Relaxed surfaces of Zn3Ni11Pt20Cu4Au4 (C2/m)

Miller indices refer to the conventional cell with roughly a = 5.5 Å, b = 5.5 Å, c = 38.5 Å, beta = 92.0°. A slab's termination, or an adsorbate's site, needn't be the most stable one. Unless it was free, the lattice is the bulk crystal's, which may come from another functional.

A (001) slab (4 Au, 4 Cu, 11 Ni, 20 Pt and 3 Zn atoms, net moment 15.9 μB), relaxed in r2SCAN:
42
Lattice="3.8968 0 0 0.0053 3.8968 0 0 0 50.2853" pbc="T T F"
Au 0.005 0.005 7.131
Au 1.956 1.953 7.13
Pt 1.953 0.005 9.278
Pt 0.008 1.953 9.278
Ni 0.005 0.005 10.979
Ni 1.955 1.953 10.973
Pt 1.954 0.003 12.694
Pt 0.006 1.954 12.694
Cu 0.004 0.004 14.49
Cu 1.956 1.953 14.492
Pt 1.953 0.005 16.28
Pt 0.008 1.953 16.28
Zn 0.006 0.006 18.045
Ni 1.956 1.954 18.048
Pt 1.96 0.005 19.847
Pt 0.007 1.96 19.847
Ni 0.002 0.002 21.596
Ni 1.953 1.95 21.597
Pt 1.942 0 23.346
Pt 0.003 1.942 23.346
Zn 0 0 25.143
Ni 1.951 1.948 25.143
Pt 1.955 0 26.94
Pt 0.003 1.955 26.94
Ni 1.949 1.947 28.688
Ni 3.9 3.895 28.689
Pt 3.895 1.937 30.438
Pt 1.942 3.892 30.438
Ni 1.946 1.943 32.237
Zn 3.896 3.891 32.24
Pt 3.894 1.944 34.005
Pt 1.949 3.891 34.005
Cu 1.946 1.944 35.793
Cu 3.898 3.892 35.795
Pt 3.896 1.943 37.592
Pt 1.948 3.893 37.592
Ni 1.947 1.944 39.313
Ni 3.897 3.892 39.306
Pt 3.894 1.944 41.007
Pt 1.949 3.891 41.007
Au 1.946 1.944 43.156
Au 3.897 3.892 43.154

A (001) slab with O added as an adsorbate (8 Au, 8 Cu, 22 Ni, 1 O, 40 Pt and 6 Zn atoms, net moment 32.4 μB), relaxed in r2SCAN with the first 76 atoms held:
85
Lattice="-3.8915 3.8968 0 -3.9021 -3.8968 0 0 0 50.2853" pbc="T T F"
Au -3.897 -3.892 5.881
Au -5.843 -1.944 5.88
Au -1.946 -1.944 5.88
Au -3.892 0.005 5.881
Pt -3.894 -1.944 8.028
Pt -5.841 0.005 8.028
Pt -1.944 0.005 8.028
Pt -3.889 1.953 8.028
Ni -3.897 -3.892 9.729
Ni -5.844 -1.944 9.723
Ni -1.947 -1.944 9.723
Ni -3.892 0.005 9.729
Pt -3.896 -1.943 11.444
Pt -5.84 0.003 11.444
Pt -1.943 0.003 11.444
Pt -3.891 1.954 11.444
Cu -3.898 -3.892 13.24
Cu -5.843 -1.944 13.242
Cu -1.946 -1.944 13.242
Cu -3.892 0.004 13.24
Pt -3.894 -1.944 15.03
Pt -5.84 0.005 15.03
Pt -1.944 0.005 15.03
Pt -3.889 1.953 15.03
Zn -3.896 -3.891 16.795
Ni -5.843 -1.943 16.798
Ni -1.946 -1.943 16.798
Zn -3.891 0.006 16.795
Pt -3.895 -1.937 18.597
Pt -5.834 0.005 18.597
Pt -1.937 0.005 18.597
Pt -3.89 1.96 18.597
Ni -3.9 -3.895 20.346
Ni -5.846 -1.947 20.347
Ni -1.949 -1.947 20.347
Ni -3.895 0.002 20.346
Pt -3.899 -1.955 22.096
Pt -5.852 0 22.096
Pt -1.955 0 22.096
Pt -3.894 1.942 22.096
Ni -1.951 -1.948 23.893
Zn -3.897 0 23.893
Zn 0 0 23.893
Ni -1.946 1.948 23.893
Pt -3.899 -1.942 25.69
Pt -5.839 0 25.69
Pt -1.942 0 25.69
Pt -3.894 1.955 25.69
Ni -1.953 -1.95 27.438
Ni -3.899 -0.002 27.439
Ni -0.002 -0.002 27.439
Ni -1.947 1.947 27.438
Pt -3.904 -1.96 29.188
Pt -5.856 -0.005 29.188
Pt -1.96 -0.005 29.188
Pt -3.899 1.937 29.188
Ni -1.956 -1.954 30.987
Zn -3.903 -0.006 30.99
Zn -0.006 -0.006 30.99
Ni -1.951 1.943 30.987
Pt -3.905 -1.953 32.755
Pt -5.85 -0.005 32.755
Pt -1.953 -0.005 32.755
Pt -3.9 1.944 32.755
Cu -1.956 -1.953 34.543
Cu -3.901 -0.004 34.545
Cu -0.004 -0.004 34.545
Cu -1.95 1.944 34.543
Pt -3.903 -1.954 36.342
Pt -5.85 -0.003 36.342
Pt -1.954 -0.003 36.342
Pt -3.898 1.943 36.342
Ni -1.955 -1.953 38.063
Ni -3.902 -0.005 38.056
Ni -0.005 -0.005 38.056
Ni -1.95 1.944 38.063
Pt -3.904 -1.953 39.737
Pt -1.953 -0.004 39.7
Pt -3.899 1.944 39.738
Pt -5.85 -0.005 39.95
Au -5.853 -1.938 41.945
Au -7.783 -0.004 41.943
Au -3.917 -0.006 41.944
Au -5.847 1.927 41.945
O -1.953 -0.006 43.064

A (001) slab with O added as an adsorbate (8 Au, 8 Cu, 22 Ni, 1 O, 40 Pt and 6 Zn atoms, net moment 32.2 μB), relaxed in r2SCAN with the first 76 atoms held:
85
Lattice="-3.8915 3.8968 0 -3.9021 -3.8968 0 0 0 50.2853" pbc="T T F"
Au -3.897 -3.892 5.881
Au -5.843 -1.944 5.88
Au -1.946 -1.944 5.88
Au -3.892 0.005 5.881
Pt -3.894 -1.944 8.028
Pt -5.841 0.005 8.028
Pt -1.944 0.005 8.028
Pt -3.889 1.953 8.028
Ni -3.897 -3.892 9.729
Ni -5.844 -1.944 9.723
Ni -1.947 -1.944 9.723
Ni -3.892 0.005 9.729
Pt -3.896 -1.943 11.444
Pt -5.84 0.003 11.444
Pt -1.943 0.003 11.444
Pt -3.891 1.954 11.444
Cu -3.898 -3.892 13.24
Cu -5.843 -1.944 13.242
Cu -1.946 -1.944 13.242
Cu -3.892 0.004 13.24
Pt -3.894 -1.944 15.03
Pt -5.84 0.005 15.03
Pt -1.944 0.005 15.03
Pt -3.889 1.953 15.03
Zn -3.896 -3.891 16.795
Ni -5.843 -1.943 16.798
Ni -1.946 -1.943 16.798
Zn -3.891 0.006 16.795
Pt -3.895 -1.937 18.597
Pt -5.834 0.005 18.597
Pt -1.937 0.005 18.597
Pt -3.89 1.96 18.597
Ni -3.9 -3.895 20.346
Ni -5.846 -1.947 20.347
Ni -1.949 -1.947 20.347
Ni -3.895 0.002 20.346
Pt -3.899 -1.955 22.096
Pt -5.852 0 22.096
Pt -1.955 0 22.096
Pt -3.894 1.942 22.096
Ni -1.951 -1.948 23.893
Zn -3.897 0 23.893
Zn 0 0 23.893
Ni -1.946 1.948 23.893
Pt -3.899 -1.942 25.69
Pt -5.839 0 25.69
Pt -1.942 0 25.69
Pt -3.894 1.955 25.69
Ni -1.953 -1.95 27.438
Ni -3.899 -0.002 27.439
Ni -0.002 -0.002 27.439
Ni -1.947 1.947 27.438
Pt -3.904 -1.96 29.188
Pt -5.856 -0.005 29.188
Pt -1.96 -0.005 29.188
Pt -3.899 1.937 29.188
Ni -1.956 -1.954 30.987
Zn -3.903 -0.006 30.99
Zn -0.006 -0.006 30.99
Ni -1.951 1.943 30.987
Pt -3.905 -1.953 32.755
Pt -5.85 -0.005 32.755
Pt -1.953 -0.005 32.755
Pt -3.9 1.944 32.755
Cu -1.956 -1.953 34.543
Cu -3.901 -0.004 34.545
Cu -0.004 -0.004 34.545
Cu -1.95 1.944 34.543
Pt -3.903 -1.954 36.342
Pt -5.85 -0.003 36.342
Pt -1.954 -0.003 36.342
Pt -3.898 1.943 36.342
Ni -1.955 -1.953 38.063
Ni -3.902 -0.005 38.056
Ni -0.005 -0.005 38.056
Ni -1.95 1.944 38.063
Pt -3.902 -1.957 39.732
Pt -5.854 -0.003 39.732
Pt -1.939 -0.019 39.772
Pt -3.913 1.958 39.772
Au -3.9 -0.003 41.857
Au -1.953 1.942 41.865
Au -1.913 -1.91 41.963
Au -0.043 -0.043 41.953
O -2.931 -2.927 43.365

A (001) slab with O2H added as an adsorbate (8 Au, 8 Cu, 1 H, 22 Ni, 2 O, 40 Pt and 6 Zn atoms, net moment 32.2 μB), relaxed in r2SCAN with the first 76 atoms held:
87
Lattice="-3.8915 3.8968 0 -3.9021 -3.8968 0 0 0 50.2853" pbc="T T F"
Au -3.897 -3.892 5.881
Au -5.843 -1.944 5.88
Au -1.946 -1.944 5.88
Au -3.892 0.005 5.881
Pt -3.894 -1.944 8.028
Pt -5.841 0.005 8.028
Pt -1.944 0.005 8.028
Pt -3.889 1.953 8.028
Ni -3.897 -3.892 9.729
Ni -5.844 -1.944 9.723
Ni -1.947 -1.944 9.723
Ni -3.892 0.005 9.729
Pt -3.896 -1.943 11.444
Pt -5.84 0.003 11.444
Pt -1.943 0.003 11.444
Pt -3.891 1.954 11.444
Cu -3.898 -3.892 13.24
Cu -5.843 -1.944 13.242
Cu -1.946 -1.944 13.242
Cu -3.892 0.004 13.24
Pt -3.894 -1.944 15.03
Pt -5.84 0.005 15.03
Pt -1.944 0.005 15.03
Pt -3.889 1.953 15.03
Zn -3.896 -3.891 16.795
Ni -5.843 -1.943 16.798
Ni -1.946 -1.943 16.798
Zn -3.891 0.006 16.795
Pt -3.895 -1.937 18.597
Pt -5.834 0.005 18.597
Pt -1.937 0.005 18.597
Pt -3.89 1.96 18.597
Ni -3.9 -3.895 20.346
Ni -5.846 -1.947 20.347
Ni -1.949 -1.947 20.347
Ni -3.895 0.002 20.346
Pt -3.899 -1.955 22.096
Pt -5.852 0 22.096
Pt -1.955 0 22.096
Pt -3.894 1.942 22.096
Ni -1.951 -1.948 23.893
Zn -3.897 0 23.893
Zn 0 0 23.893
Ni -1.946 1.948 23.893
Pt -3.899 -1.942 25.69
Pt -5.839 0 25.69
Pt -1.942 0 25.69
Pt -3.894 1.955 25.69
Ni -1.953 -1.95 27.438
Ni -3.899 -0.002 27.439
Ni -0.002 -0.002 27.439
Ni -1.947 1.947 27.438
Pt -3.904 -1.96 29.188
Pt -5.856 -0.005 29.188
Pt -1.96 -0.005 29.188
Pt -3.899 1.937 29.188
Ni -1.956 -1.954 30.987
Zn -3.903 -0.006 30.99
Zn -0.006 -0.006 30.99
Ni -1.951 1.943 30.987
Pt -3.905 -1.953 32.755
Pt -5.85 -0.005 32.755
Pt -1.953 -0.005 32.755
Pt -3.9 1.944 32.755
Cu -1.956 -1.953 34.543
Cu -3.901 -0.004 34.545
Cu -0.004 -0.004 34.545
Cu -1.95 1.944 34.543
Pt -3.903 -1.954 36.342
Pt -5.85 -0.003 36.342
Pt -1.954 -0.003 36.342
Pt -3.898 1.943 36.342
Ni -1.955 -1.953 38.063
Ni -3.902 -0.005 38.056
Ni -0.005 -0.005 38.056
Ni -1.95 1.944 38.063
Pt -3.901 -1.956 39.734
Pt -5.853 -0.005 39.732
Pt -1.942 -0.013 39.773
Pt -3.912 1.954 39.768
Au -3.899 -0.01 41.862
Au -0.031 -0.017 41.931
Au -1.962 1.949 41.86
Au -5.809 1.966 41.921
O -6.792 0.959 43.684
O -3.721 -1.965 44.368
H -4.375 -2.541 44.791
